Relaxed surfaces of Na2Ni3O7 (P-1)

Miller indices refer to the conventional cell with roughly a = 7.4 Å, b = 7.4 Å, c = 6.5 Å, alpha = 77.9°, beta = 121.4°, gamma = 120.0°. A slab's termination, or an adsorbate's site, needn't be the most stable one. Unless it was free, the lattice is the bulk crystal's, which may come from another functional.

A (110) slab (12 Na, 18 Ni and 42 O atoms), relaxed in r2SCAN+U:
72
Lattice="6.3461 0 0 1.2176 11.6662 0 0 0 26.1306" pbc="T T F"
O 2.53 1.925 7.426
Ni 2.661 3.563 8.036
O 3.124 5.278 8.173
O 2.667 0.902 8.281
O 1.941 7.653 8.536
Na 3.238 9.843 8.619
O 0.957 4.132 8.746
Ni 1.514 5.933 8.722
O 7.231 9.949 8.672
Na 5.11 4.375 9.081
Ni 6.723 8.409 9.187
O 6.183 6.537 9.261
Na 3.843 6.972 9.712
O 5.032 8.894 9.748
O 3.135 3.12 9.784
Ni 2.666 1.323 10.017
Na 7.396 11.512 10.292
O 3.399 11.301 10.355
O 1.933 5.7 10.483
Ni 1.489 3.87 10.577
O 0.96 2.118 10.806
O 7.035 8.192 10.959
O 6.215 4.56 11.097
Ni 6.62 6.332 11.12
Ni 5.376 8.841 11.559
O 5.706 10.636 11.575
O 4.983 6.958 11.74
O 3.187 1.323 11.884
Ni 4.014 11.182 12.049
O 3.726 9.356 12.209
Na 4.549 3.49 12.251
O 2.145 3.67 12.264
Ni 1.543 1.966 12.563
O 1.139 0.119 12.73
O 0.722 6.383 12.876
Na 1.788 8.446 12.887
Na 5.192 0.347 13.244
O 6.257 2.41 13.255
O 5.84 8.674 13.4
Ni 5.436 6.827 13.568
O 4.835 5.123 13.867
Na 2.431 5.303 13.879
O 4.471 11.104 13.921
Ni 4.183 9.277 14.082
O 3.792 7.47 14.246
O 1.997 1.835 14.39
O 2.491 9.823 14.556
Ni 2.821 11.618 14.571
Ni 0.359 2.461 15.011
O 0.764 4.233 15.033
O 6.291 0.601 15.172
O 6.02 6.675 15.324
O 5.047 3.093 15.648
Ni 5.49 4.923 15.554
Na 7.147 8.947 15.838
O 4.798 9.158 15.776
Ni 4.313 7.47 16.113
O 3.844 5.673 16.347
Na 3.136 1.821 16.418
O 3.165 11.566 16.383
Ni 0.256 0.384 16.944
O 0.796 2.256 16.869
Na 1.869 4.418 17.05
Ni 5.465 2.86 17.408
O 6.023 4.661 17.384
O 7.312 10.51 17.459
Na 4.959 10.616 17.512
O 5.039 1.14 17.595
O 4.313 7.891 17.85
O 3.855 3.515 17.958
Ni 4.319 5.23 18.095
O 4.45 6.868 18.705

A (10-1) slab (8 Na, 12 Ni and 28 O atoms), relaxed in r2SCAN+U:
48
Lattice="6.9032 0 0 -2.6086 6.8636 0 0 0 25.1887" pbc="T T F"
O -0.908 5.465 7.413
Na 1.14 4.507 7.844
O 3.371 5.33 7.787
Ni 4.894 4.324 8.041
O -0.643 3.068 8.238
Na 2.055 0.642 8.409
O 3.843 2.731 8.448
Ni 5.344 1.694 8.857
O 4.322 0.13 9.228
O -0.154 0.583 9.174
Ni 3.19 5.914 9.498
O 4.603 4.733 9.778
O 2.13 4.365 10.004
Ni 3.559 3.214 10.256
O 2.652 1.671 10.559
O 5.06 2.137 10.597
Ni 4.057 0.618 11.067
Na 0.575 1.477 11.258
O 2.95 6.368 11.335
Na -1.154 4.445 11.639
O 0.463 6.009 11.567
Ni 1.951 4.828 11.809
O 3.476 3.853 11.971
O 0.839 3.464 12.328
O 3.991 0.978 12.861
O 1.353 0.589 13.217
Ni 0.27 6.477 13.38
Na 3.374 6.86 13.549
O 1.758 5.296 13.621
Na 4.255 2.965 13.931
O -0.729 4.937 13.854
Ni 0.772 3.823 14.121
O -0.23 2.305 14.592
O 2.178 2.77 14.63
Ni 1.27 1.227 14.932
O 2.7 0.076 15.184
O -2.382 6.572 15.411
Ni -0.969 5.391 15.69
O 4.984 3.859 16.015
O 0.507 4.312 15.961
Ni -0.514 2.748 16.332
O 0.987 1.71 16.741
Na 2.775 3.8 16.78
O 5.473 1.374 16.951
Ni 6.839 0.118 17.148
Na 1.081 6.798 17.345
O -1.15 5.975 17.402
O 3.129 5.84 17.776

A (1-10) slab (8 Na, 12 Ni and 28 O atoms), relaxed in r2SCAN+U:
48
Lattice="6.3461 0 0 2.3101 7.0188 0 0 0 26.0951" pbc="T T F"
O 2.719 4.953 7.455
Na 4.473 6.394 7.973
O 6.932 6.359 8.047
O 1.51 2.788 8.241
Ni 7.542 4.639 8.159
O 5.822 4.011 8.782
Na 3.578 3.409 8.878
Ni 6.378 2.231 9.023
O 0.434 0.46 9.163
O 4.677 1.615 9.615
Ni 7.445 6.859 9.719
O 7.869 5.036 9.902
O 5.749 6.277 10.452
Ni 6.179 4.469 10.59
O 6.665 2.68 10.769
O 4.543 3.827 11.082
Na 1.456 0.734 11.236
Ni 5.012 2.087 11.435
O 5.517 0.257 11.547
Na 2.836 4.942 12.034
O 3.384 1.513 12.08
O 6.765 4.962 12.249
Ni 6.169 6.673 12.228
O 4.508 6.276 12.886
O 5.366 2.335 13.209
O 3.109 3.649 13.847
Ni 3.704 1.937 13.867
O 4.18 0.078 14.015
Na 7.038 3.668 14.061
O 2.046 1.335 14.548
Ni 4.862 6.524 14.66
Na 6.107 0.858 14.859
O 5.331 4.784 15.013
O 3.209 5.931 15.326
Ni 3.695 4.142 15.506
O 4.125 2.334 15.643
O 2.005 3.575 16.193
Ni 2.429 1.752 16.376
O 5.197 6.996 16.481
O 0.784 1.131 16.932
Ni 3.496 6.379 17.072
Na 6.296 5.201 17.217
O 4.052 4.6 17.313
Ni 2.331 3.972 17.936
O 2.017 5.822 17.854
O 2.941 2.252 18.048
Na 5.4 2.217 18.122
O 7.154 3.657 18.64

A (-121) slab (16 Na, 24 Ni and 56 O atoms), relaxed in r2SCAN+U:
96
Lattice="6.9032 0 0 -0.5349 11.1314 0 0 0 27.9001" pbc="T T F"
O 0.325 3.337 7.021
O 6.223 11.11 7.539
Ni 0.064 1.708 7.572
O 1.339 5.674 7.572
O 2.463 6.44 7.872
Na 2.901 1.369 8.005
Na -0.264 7.251 8.041
O 2.111 7.784 8.023
Ni 5.037 9.98 8.063
Ni 0.927 4.081 8.516
O 3.312 10.389 8.481
O 4.689 8.315 8.647
O 4.832 1.854 9.055
O 0.665 2.266 9.193
Ni 3.067 8.699 9.418
O 6.225 4.409 9.493
Ni 4.649 0.238 9.91
O 1.783 4.554 10.034
Na 3.932 5.202 9.996
Na 0.329 11.096 10.006
O 0.324 6.813 10.144
Ni 5.98 2.659 10.281
O 1.547 9.218 10.421
O 2.986 7.232 10.474
O 3.053 0.532 10.736
O 4.014 9.706 10.77
Ni 0.292 5.158 10.891
O 5.926 0.964 10.963
Na 5.196 7.789 10.974
Na 2.417 2.664 11.292
O 4.589 3.304 11.27
Ni 1.427 7.618 11.345
O 0.069 3.448 11.721
Ni 2.543 10.14 11.786
O 5.657 5.648 11.886
O 1.237 5.986 12.245
O -0.069 8.144 12.424
Ni 5.471 3.967 12.719
O 2.415 8.495 12.697
O 1.075 10.638 12.825
Na 6.196 0.326 13.178
O 3.504 10.819 13.174
Ni -0.266 6.495 13.292
O 2.695 2.003 13.412
O 5.371 2.426 13.699
Na 2.884 6.399 13.691
O 4.001 4.445 13.765
Ni 0.92 8.965 13.754
Ni 2.646 0.335 14.146
O 6.468 4.855 14.135
Na 0.682 2.901 14.209
O 5.098 6.873 14.201
O 0.871 7.297 14.488
Ni 3.832 2.804 14.608
Na 4.273 8.973 14.722
O 6.43 9.612 14.726
O 1.956 9.793 15.075
O 1.151 0.805 15.203
Ni 4.998 5.332 15.181
O 3.635 1.155 15.476
O 2.329 3.313 15.655
O 4.813 3.651 16.014
Ni 0.488 10.291 16.114
O 3.497 5.851 16.179
Ni 2.139 1.681 16.555
O 5.88 5.995 16.63
Na 1.149 6.636 16.608
Na 5.273 1.51 16.926
O 4.543 8.335 16.937
Ni 3.274 4.141 17.009
O 5.92 10.725 17.13
O 0.513 8.768 17.164
O 0.58 2.067 17.427
O 2.019 0.082 17.479
Ni 4.489 6.641 17.619
O 3.241 2.486 17.756
Na 6.538 4.098 17.905
O 1.783 4.746 17.866
Na 2.702 9.335 17.894
Ni 5.821 9.061 17.99
O 4.244 4.891 18.407
Ni 0.499 0.601 18.482
O 2.9 7.033 18.707
O 5.637 7.446 18.845
O 5.781 0.984 19.253
Ni 2.639 5.218 19.384
O -0.281 10.042 19.419
Ni 4.897 10.451 19.837
O 1.455 1.516 19.877
Na 3.83 2.048 19.859
Na 0.665 7.931 19.895
O 1.103 2.86 20.029
O 2.227 3.626 20.329
Ni 3.502 7.591 20.328
O 3.711 9.321 20.361
O 3.241 5.962 20.879

A (111) slab (16 Na, 24 Ni and 56 O atoms), relaxed in r2SCAN+U with the first 38 atoms held:
96
Lattice="8.735 0 0 -3.2035 11.4806 0 0 0 24.8231" pbc="T T F"
O -2.113 9.306 10.453
O 5.695 6.743 10.674
Ni 5.013 8.437 10.814
O 4.25 10.167 10.752
Na -0.874 6.003 10.896
Na 6.055 0.526 11.131
O 3.436 7.504 11.123
O 4.954 4.1 11.203
Ni 4.2 5.815 11.154
O 4.069 1.476 11.534
Ni 3.305 3.164 11.503
O 2.551 4.88 11.454
Na 1.45 8.454 11.527
Ni 2.492 0.543 11.843
Na -0.356 2.977 11.761
O 0.052 10.294 11.905
O 1.81 2.237 11.983
Ni -1.571 9.38 12.247
O -2.321 11.154 12.205
O -0.672 7.793 12.28
O 5.501 8.691 12.543
O 7.153 4.852 12.681
O 4.591 5.75 12.944
O 6.239 2.388 13.019
Ni 5.489 4.163 12.976
O 2.108 11.306 13.241
O 3.867 3.249 13.319
Ni 4.63 1.519 13.381
Na 4.274 10.566 13.462
O 3.053 0.587 13.69
Na 2.468 5.089 13.697
Ni 0.613 10.378 13.721
O 1.367 8.663 13.77
O -1.035 9.443 14.02
Na 1.067 1.536 14.093
O 0.482 6.039 14.101
Ni -0.282 7.727 14.07
Na 4.792 7.54 14.328
O 2.164 7.352 7.621
O 2.877 11.045 7.553
O -0.376 7.965 7.82
O 0.398 2.199 7.949
O 1.377 4.785 7.935
Ni 0.576 6.564 8.035
Na 6.273 7.269 8.285
Na 2.407 1.626 8.404
Ni -0.197 3.895 8.362
O -0.969 5.511 8.351
Ni 7.783 1.3 8.617
O 5.307 11.012 8.624
O 6.094 0.3 8.727
O 7.016 2.916 8.662
Na 5.176 4.098 8.916
O 4.406 8.414 8.951
Ni 3.672 10.118 9.003
Na -0.082 9.756 9.122
O 3.621 5.774 9.334
Ni 2.821 7.501 9.29
O 2.154 9.212 9.469
O 2.979 3.264 9.695
Ni 2.029 4.829 9.676
O 1.252 6.576 9.724
O 0.414 4.068 10.022
O 2.005 0.277 10.097
O 8.124 1.153 10.375
Ni -2.867 11.062 10.397
Ni -1.1 5.144 14.434
O -0.331 3.409 14.451
O -1.777 6.822 14.575
O 7.658 0.917 14.811
Ni 6.776 2.503 14.816
O 6.028 4.249 14.769
O 5.116 1.813 15.122
O 3.55 9.424 15.184
O 0.98 10.283 15.52
O 2.653 6.931 15.614
Ni 1.914 8.705 15.556
O 0.303 7.789 15.908
Ni 1.077 6.07 15.986
Na 4.046 3.841 16.054
O 1.77 4.394 16.088
Ni 0.235 3.465 16.217
O 0.951 1.82 16.343
O -0.54 5.163 16.271
Na -1.207 9.522 16.285
Ni 8.148 0.849 16.53
O 5.681 10.69 16.468
O 7.352 2.563 16.591
Na 4.749 0.45 16.796
Ni 4.174 9.744 16.826
Na 6.418 6.317 16.91
O 5.031 8.14 16.928
Ni 3.558 7.112 17.168
O 3.57 11.388 17.219
O 2.621 8.772 17.296
O 4.343 5.641 17.415

A (1-21) slab (16 Na, 24 Ni and 56 O atoms), relaxed in r2SCAN+U with the first 38 atoms held:
96
Lattice="8.0965 0 0 2.6652 11.6174 0 0 0 25.6847" pbc="T T F"
O 5.431 6.513 10.943
Na 1.545 3.962 11.009
Ni 3.65 7.008 11.074
Na 6.315 10.147 11.056
O 1.844 7.498 11.21
O 3.984 8.892 11.304
Ni 2.178 9.382 11.439
Na 1.618 0.811 11.505
Na 7.61 6.243 11.458
O 8.494 9.877 11.571
Ni 6.14 0.091 11.819
O 10.546 11.136 11.861
O 4.308 0.582 11.971
O 6.46 1.897 12.087
Ni 4.61 2.433 12.221
O 2.825 2.725 12.367
O 5.106 4.181 12.448
O 9.318 5.365 12.802
O 3.501 6.82 12.883
Ni 1.717 7.113 13.029
O 7.964 7.648 13.163
O 10.115 8.963 13.279
Ni 8.284 9.455 13.431
O 6.542 10.027 13.389
Na 4.709 8.734 13.745
O 8.595 11.286 13.679
Ni 4.148 0.163 13.811
Na 6.814 3.302 13.792
O 2.343 0.654 13.946
O 4.483 2.047 14.04
Ni 2.677 2.537 14.176
Na 4.782 5.584 14.241
Na 2.677 11.016 14.194
O 0.895 3.032 14.307
O 2.948 4.291 14.597
Ni 1.207 4.863 14.555
O 7.471 5.355 14.707
O 9.623 6.669 14.823
O 7.937 9.212 7.465
Ni 6.31 9.539 7.716
O 4.399 9.838 7.684
O 6.391 11.315 7.733
O 0.297 0.636 7.888
Ni 1.985 0.05 8.088
Na 9.305 10.918 8.213
O 2.276 1.841 8.391
Na 2.99 4.928 8.421
Ni 0.542 2.311 8.468
O 6.805 2.779 8.494
Na 4.512 1.596 8.595
O 8.89 4.149 8.602
Ni 7.138 4.618 8.775
O 5.302 5.071 8.818
O 7.377 6.395 8.906
Na 9.132 7.862 8.852
Ni 5.636 6.925 9.042
O 3.809 7.417 9.198
O 5.951 8.713 9.279
Ni 4.127 9.279 9.455
O 2.346 9.607 9.634
O 4.632 11.016 9.759
O 6.165 0.618 10.06
O 8.417 2.086 10.223
Ni 6.635 2.362 10.309
O 4.794 2.878 10.422
O 6.928 4.216 10.592
Ni 5.099 4.697 10.683
O 3.365 5.255 10.662
Ni 7.774 7.193 14.959
O 5.967 7.412 15.087
O 8.243 8.942 15.192
O 4.443 10.171 15.496
O 6.678 11.593 15.625
Ni 2.233 0.292 15.784
O 0.388 0.801 15.872
O 2.503 2.148 16.038
O 6.973 3.185 16.089
Ni 0.634 2.608 16.173
O 9.039 4.439 16.442
Na 5.302 1.715 16.493
Ni 7.244 4.948 16.487
Na 1.88 8.067 16.61
O 7.62 6.795 16.771
O 5.478 5.415 16.858
Ni 5.801 7.387 16.871
Na 3.135 4.252 16.993
O 4.076 7.837 16.956
Na 7.887 10.306 17.064
Ni 4.343 9.647 17.195
O 6.071 9.022 17.419
O 2.62 10.076 17.4
Ni 0.093 0.308 17.586
O 4.671 11.439 17.56
O 6.512 0.43 17.854
O 8.568 2.075 17.886
O 6.116 4.947 18.011

A (1-11) slab (16 Na, 24 Ni and 56 O atoms), relaxed in r2SCAN+U:
96
Lattice="7.3892 0 0 1.665 10.4547 0 0 0 27.788" pbc="T T F"
O 5.337 8.331 7.529
O 4.551 0.128 7.816
Ni 4.392 9.89 7.905
O 8.002 7.374 7.995
O 1.885 0.939 8.122
Ni 6.968 8.945 8.177
Na 2.166 3.147 8.369
O 4.924 1.229 8.511
O 3.256 6.616 8.456
Na 5.414 3.882 8.647
Ni 2.163 8.135 8.699
O 5.926 5.985 8.769
O 8.511 9.574 8.874
Ni 4.822 7.386 9.106
O 3.708 8.945 9.318
Na 7.294 1.214 9.356
O 1.112 5.011 9.372
Ni 7.437 6.553 9.582
O 3.62 4.209 9.841
O 6.391 8.102 9.814
Na 3.068 0.785 10.071
Ni 2.75 5.805 10.058
O 1.651 7.316 10.301
O 6.604 3.284 10.374
O 4.178 6.72 10.697
O 1.741 2.68 10.833
Ni 8.026 4.226 10.994
O 7.124 5.795 11.231
Na 7.862 9.148 11.169
O 4.393 1.963 11.359
Ni 3.32 3.491 11.501
O 2.254 4.999 11.667
O 7.03 1.13 11.826
Na 3.45 8.742 11.827
Ni 5.953 2.717 11.991
O 2.321 0.486 12.204
O 4.843 4.136 12.297
Ni 1.214 1.907 12.491
O 7.529 3.494 12.645
Na 5.346 6.327 12.573
O 6.553 10.086 12.755
Ni 3.839 1.143 12.991
O 2.768 2.677 13.155
O 1.664 9.257 13.173
Na 0.946 5.899 13.256
Ni 6.519 0.39 13.451
O 5.442 1.939 13.64
O 4.612 8.334 13.702
O 0.565 1.305 14.086
O 7.125 7.701 14.148
Ni 6.047 9.249 14.337
Na 4.231 3.74 14.532
O 3.513 0.383 14.615
O 2.409 6.962 14.633
Ni 8.728 8.496 14.797
O 7.679 10.008 15.033
O 5.038 6.146 15.143
Na 7.22 3.312 15.215
Ni 3.963 7.733 15.297
O 7.723 5.503 15.491
O 2.856 9.153 15.584
Ni 6.613 6.922 15.797
Na 1.728 0.898 15.961
O 5.537 8.509 15.962
O 2.924 4.641 16.121
Ni 1.858 6.148 16.287
O 8.173 7.676 16.429
Na 4.704 0.491 16.619
O 5.442 3.844 16.557
Ni 4.54 5.414 16.794
O 3.437 6.96 16.955
O 1 2.92 17.091
O 5.962 6.355 17.414
O 3.526 2.324 17.487
Ni 2.428 3.834 17.73
Na 2.109 8.855 17.717
O 1.557 5.43 17.947
O 6.176 1.537 17.974
Ni 5.13 3.086 18.206
O 4.066 4.628 18.416
Na 5.272 8.426 18.432
O 1.47 0.694 18.47
Ni 7.745 2.254 18.682
O 4.055 0.065 18.914
O 6.641 3.654 19.019
Ni 3.014 1.504 19.089
Na 7.153 5.758 19.141
O 1.921 3.023 19.332
O 7.643 8.41 19.277
Na 3.012 6.493 19.419
Ni 5.599 0.695 19.611
O 3.292 8.701 19.666
O 4.565 2.265 19.793
Ni 2.451 10.204 19.883
O 8.016 9.512 19.972
O 7.23 1.308 20.259

A (021) slab (16 Na, 24 Ni and 56 O atoms), relaxed in r2SCAN+U:
96
Lattice="7.3884 0 0 2.7416 13.1041 0 0 0 25.1945" pbc="T T F"
O 5.263 11.271 7.506
O 1.811 2.422 7.621
O 2.59 4.97 7.835
Na 1.727 7.193 7.904
Ni 3.734 10.502 7.912
O 2.541 11.744 7.909
O 2.278 9.395 8.081
Ni 1.137 3.883 8.172
Na 0.501 0.724 8.547
Na 3.603 1.346 8.51
O 6.874 3.055 8.463
O 7.435 5.472 8.512
Ni 8.553 10.746 8.554
O 7.072 9.785 8.828
Ni 5.899 4.474 8.908
Na 5.696 8.017 8.879
O 7.498 12.255 8.925
O 4.362 3.554 9.183
Ni 5.943 11.231 9.203
O 4.79 5.97 9.257
O 4.561 10.037 9.37
Ni 3.251 4.978 9.536
O 5.021 12.771 9.653
O 1.655 4.064 9.887
O 2.173 6.5 10.047
Ni 7.98 5.568 10.339
O 8.96 10.794 10.285
O 6.772 0.275 10.495
Na 5.802 2.358 10.621
O 6.426 4.581 10.645
O 6.858 6.976 10.635
Ni 8.053 12.31 10.719
O 6.448 11.314 11.043
Ni 5.358 6.034 11.108
O 4.251 0.687 11.164
Na 7.51 9.076 11.232
Na 3.286 9.71 11.238
O 3.773 5.043 11.376
Ni 5.396 12.809 11.43
O 4.34 7.505 11.563
Ni 2.708 6.533 11.834
O 1.599 1.16 11.905
Na 2.227 3.316 11.909
O 3.892 11.87 11.893
O 1.251 5.464 12.043
Ni 0.051 0.192 12.199
O 1.86 8.077 12.305
O 8.591 12.346 12.492
O 6.372 1.704 12.703
O 5.714 5.973 12.89
Ni 4.782 0.754 12.996
O 6.324 8.586 13.151
O 3.682 2.18 13.301
Na 5.347 10.734 13.286
O 5.975 12.89 13.29
Ni 4.866 7.517 13.36
O 3.234 6.545 13.631
Ni 2.178 1.241 13.764
O 3.801 9.007 13.818
O 0.582 0.259 14.031
Na 4.288 4.34 13.957
Na 7.452 4.974 13.962
Ni 2.216 8.016 14.086
O 1.127 2.736 14.151
Ni 6.91 1.741 14.476
O 8.537 9.469 14.549
O 8.105 7.074 14.56
Na 9.161 11.692 14.574
O 5.449 0.67 14.699
O 6.002 3.256 14.909
Ni 6.983 8.482 14.855
O 5.401 7.55 15.148
O 5.919 9.986 15.308
O 2.553 1.279 15.542
Ni 4.323 9.072 15.659
O 3.013 4.013 15.824
O 2.784 8.08 15.937
Ni 1.631 2.819 15.991
O 3.213 10.496 16.012
O 7.464 1.796 16.269
Na 1.879 6.033 16.315
Ni 9.064 9.576 16.287
O 7.89 4.265 16.366
Na 4.331 0.222 16.647
Ni 6.41 3.304 16.64
O 7.527 8.578 16.683
O 8.088 10.995 16.731
Na 3.971 12.704 16.684
Ni 6.438 10.167 17.023
O 5.297 4.655 17.114
O 5.033 2.307 17.285
Ni 3.841 3.548 17.283
Na 5.847 6.857 17.29
O 4.984 9.081 17.36
O 5.763 11.628 17.574
O 2.311 2.779 17.689

A (111) slab (16 Na, 24 Ni and 56 O atoms), relaxed in r2SCAN+U:
96
Lattice="8.735 0 0 -3.2035 11.4806 0 0 0 24.9491" pbc="T T F"
O 5.761 2.736 7.491
O 3.237 3.395 7.714
O 4.94 0.186 7.835
Ni 4.16 1.969 7.918
O 0.715 9.096 7.867
Na 1.14 2.698 8.135
O 2.605 0.938 8.247
Na 2.744 8.567 8.272
Ni 0.155 10.778 8.29
O 0.141 6.427 8.485
Ni -0.638 8.174 8.564
O -1.365 9.817 8.66
O -0.728 3.815 8.832
O 6.554 7.166 8.761
Na 5.523 10.985 8.78
Ni -1.465 5.54 8.915
Na 3.515 5.208 9.007
O 7.19 1.202 9.213
Ni 6.409 2.924 9.161
O 5.743 4.642 9.272
Ni 5.603 0.257 9.568
O 4.833 2.01 9.607
O 3.359 10.183 9.568
O 2.399 7.174 9.945
O 0.785 10.988 9.939
O 1.489 4.727 10.299
Ni 0.742 6.481 10.256
O -0.163 8.055 10.284
O 0.538 2.159 10.498
O -0.878 5.576 10.637
Na 2.671 1.435 10.708
Ni -0.119 3.835 10.651
Ni 7.78 1.258 11.021
O 7.037 2.951 11.012
Na 6.393 7.447 10.975
O 5.339 11.025 11.072
O 6.158 0.314 11.345
Na 5.011 3.865 11.384
O 4.458 8.394 11.414
Ni 3.702 10.088 11.367
Na -0.039 9.871 11.645
Ni 2.885 7.454 11.691
O 3.646 5.725 11.764
O 2.192 9.148 11.817
O 2.896 3.213 12.138
Ni 2.021 4.804 12.1
O 1.279 6.58 12.05
O 0.359 4.115 12.385
O 1.998 0.302 12.565
O 8.196 1.203 12.811
Ni -2.868 11.094 12.849
O -2.126 9.318 12.899
O 5.696 6.749 13.132
O 4.242 10.173 13.185
Na -0.808 6.027 13.304
Ni 5.003 8.444 13.258
O 3.43 7.503 13.535
Na 6.08 0.552 13.566
O 4.934 4.103 13.604
Ni 4.186 5.809 13.582
O 4.055 1.465 13.937
Ni 3.312 3.159 13.928
O 2.549 4.872 13.878
Na 1.495 8.451 13.974
Na -0.315 2.981 14.241
Ni 2.476 0.582 14.298
O 0.031 10.321 14.312
O 1.819 2.258 14.452
O -2.336 11.17 14.65
O -0.683 7.843 14.665
Ni -1.588 9.417 14.693
O 7.103 4.909 15.01
O 5.49 8.723 15.005
O 6.259 2.407 15.343
Ni 5.489 4.159 15.381
O 4.53 5.714 15.381
O 3.902 3.215 15.736
O 2.146 11.255 15.678
Ni 4.682 1.493 15.788
Na 4.374 10.689 15.942
Ni 0.618 10.358 16.035
O 3.085 0.602 16.117
Na 2.366 4.912 16.169
O 1.334 8.731 16.188
O 0.518 6.08 16.289
Ni -0.209 7.723 16.385
O -0.988 9.47 16.464
O -0.248 3.478 16.702
Ni -1.001 5.119 16.66
Na 5.144 7.33 16.678
Na 1.217 1.719 16.814
Ni 6.932 2.447 17.031
O 6.152 4.231 17.114
O -1.562 6.802 17.082
O 7.855 1.021 17.235
O 5.331 1.681 17.458

A (11-1) slab (12 Na, 18 Ni and 42 O atoms), relaxed in r2SCAN+U:
72
Lattice="6.9032 0 0 -0.1938 10.5847 0 0 0 24.902" pbc="T T F"
O 2.332 8.159 7.515
O 1.718 5.122 7.565
O 0.148 7.289 8.015
O 1.725 9.251 8.023
Na 2.211 0.935 8.074
Ni 5.659 2.418 8.172
O 0.025 1.242 8.427
Ni 3.125 4.444 8.402
O 5.692 9.522 8.464
Na 5.725 5.769 8.606
Ni 1.691 6.594 8.623
O 4.434 1.263 8.785
O 3.47 6.107 8.922
O 4.783 3.797 8.959
Ni 0.224 8.657 9.149
O 2.524 2.989 9.188
Na 3.862 8.458 9.247
Ni 5.845 0.327 9.623
O 0.831 5.568 9.9
O 1.687 7.851 10.012
Na 0.566 3.272 10.102
Ni 4.011 2.54 10.171
O 6.098 7.681 10.406
O 0.148 10.051 10.426
O 4.556 9.949 10.876
O 5.578 1.778 10.951
Ni 0.744 6.831 11.205
Na 4.279 6.015 11.344
O 3.082 1.489 11.389
O 3.878 3.766 11.532
Ni 5.993 9.059 11.68
O 1.29 3.567 12.122
O 2.175 6.174 12.129
Na 1.53 0.1 12.214
Ni 4.604 0.675 12.189
O 6.668 5.813 12.424
O 0.576 8.269 12.478
Ni 2.834 2.822 12.713
Na 5.908 3.398 12.688
O 5.069 7.908 12.773
O 5.954 10.515 12.78
Ni 1.251 5.023 13.222
O 3.366 10.316 13.37
O 4.356 2.008 13.513
Na 2.966 8.067 13.557
Ni 6.5 7.251 13.697
O 1.86 1.719 13.951
O 2.689 4.133 14.026
O 0.193 4.03 14.476
O 1.146 6.401 14.496
Ni 3.427 0.957 14.731
Na 6.872 0.226 14.8
O 5.557 6.23 14.89
O 6.414 8.514 15.002
Ni 1.593 3.171 15.279
O 4.915 0.509 15.714
Na 3.382 5.624 15.655
Ni 0.117 5.425 15.753
O 2.461 10.285 15.943
O 3.775 7.975 15.98
O 3.004 2.234 16.117
Ni 5.554 7.488 16.279
Na 1.519 8.313 16.296
O 1.552 4.56 16.438
O 0.51 2.256 16.475
Ni 4.12 9.638 16.5
Ni 1.779 1.079 16.729
Na 5.227 2.562 16.828
O 5.52 4.831 16.879
O 0.193 6.793 16.887
O 5.526 8.96 17.337
O 4.913 5.923 17.387

A (1-21) slab (16 Na, 24 Ni and 56 O atoms), relaxed in r2SCAN+U:
96
Lattice="8.0965 0 0 2.6652 11.6174 0 0 0 25.4119" pbc="T T F"
O 6.322 0.665 7.44
O 8.434 2.236 7.56
Ni 6.751 2.407 7.785
O 4.846 2.944 7.806
O 6.918 4.252 8
O 3.496 5.375 7.976
Ni 5.193 4.731 8.21
Na 1.696 4.005 8.255
O 5.488 6.565 8.501
Na 6.244 9.22 8.516
Ni 3.745 7.021 8.58
O 1.903 7.532 8.593
Na 1.698 0.856 8.74
Na 7.69 6.198 8.74
O 3.978 8.883 8.74
Ni 2.246 9.366 8.91
O 8.519 9.859 8.907
Ni 6.164 0.084 9.142
O 10.6 11.132 9.141
O 4.32 0.563 9.286
O 6.434 1.882 9.482
Ni 4.601 2.415 9.567
O 2.819 2.716 9.712
O 5.057 4.155 9.89
O 1.275 5.373 10.149
O 3.505 6.845 10.341
Ni 1.723 7.117 10.402
O 7.971 7.635 10.489
O 10.109 8.983 10.678
O 6.535 9.994 10.708
Ni 8.271 9.456 10.764
O 8.579 11.264 11.028
Ni 4.133 0.14 11.125
Na 6.877 3.376 11.06
Na 4.681 8.747 11.154
O 2.325 0.643 11.284
O 4.463 2.001 11.39
Ni 2.674 2.524 11.519
Na 2.709 11.119 11.46
O 0.899 3.035 11.655
Na 4.825 5.592 11.655
Ni 1.221 4.859 11.905
O 2.96 4.276 11.963
O 7.479 5.367 12.051
O 1.528 6.663 12.182
Ni 7.779 7.206 12.303
O 6.007 7.527 12.468
O 8.295 8.945 12.519
O 4.359 10.145 12.893
O 6.647 11.564 12.944
Ni 2.21 0.267 13.109
O 0.364 0.81 13.229
O 2.509 2.106 13.361
O 7.029 3.197 13.449
Ni 0.671 2.614 13.507
Na 5.163 1.881 13.757
O 9.089 4.438 13.757
Ni 7.315 4.948 13.893
O 5.526 5.472 14.022
Na 1.848 7.972 13.952
O 7.663 6.83 14.128
Ni 5.856 7.333 14.287
Na 7.973 10.343 14.258
Na 3.112 4.097 14.351
O 4.074 7.827 14.384
Ni 4.383 9.635 14.648
O 6.119 9.096 14.704
O 2.545 10.108 14.734
O 4.683 11.456 14.923
Ni 0.169 0.356 15.01
O 6.483 0.628 15.071
O 0.617 2.1 15.263
O 4.932 3.318 15.522
O 7.169 4.756 15.7
Ni 5.388 5.058 15.845
O 3.555 5.591 15.929
O 5.669 6.91 16.126
Ni 3.824 7.389 16.27
O 2.054 7.959 16.271
O 4.135 9.231 16.505
Ni 2.311 9.725 16.502
Na 2.299 1.275 16.672
Na 8.29 6.617 16.672
O 8.676 10.208 16.672
Ni 6.244 0.452 16.832
O 2.654 11.559 16.819
O 4.501 0.908 16.911
Na 6.409 9.87 16.896
Ni 4.795 2.742 17.202
Na 8.293 3.468 17.157
O 6.493 2.098 17.436
O 3.071 3.221 17.412
O 5.142 4.528 17.606
Ni 3.237 5.065 17.627
O 1.554 5.237 17.852
O 3.667 6.808 17.972
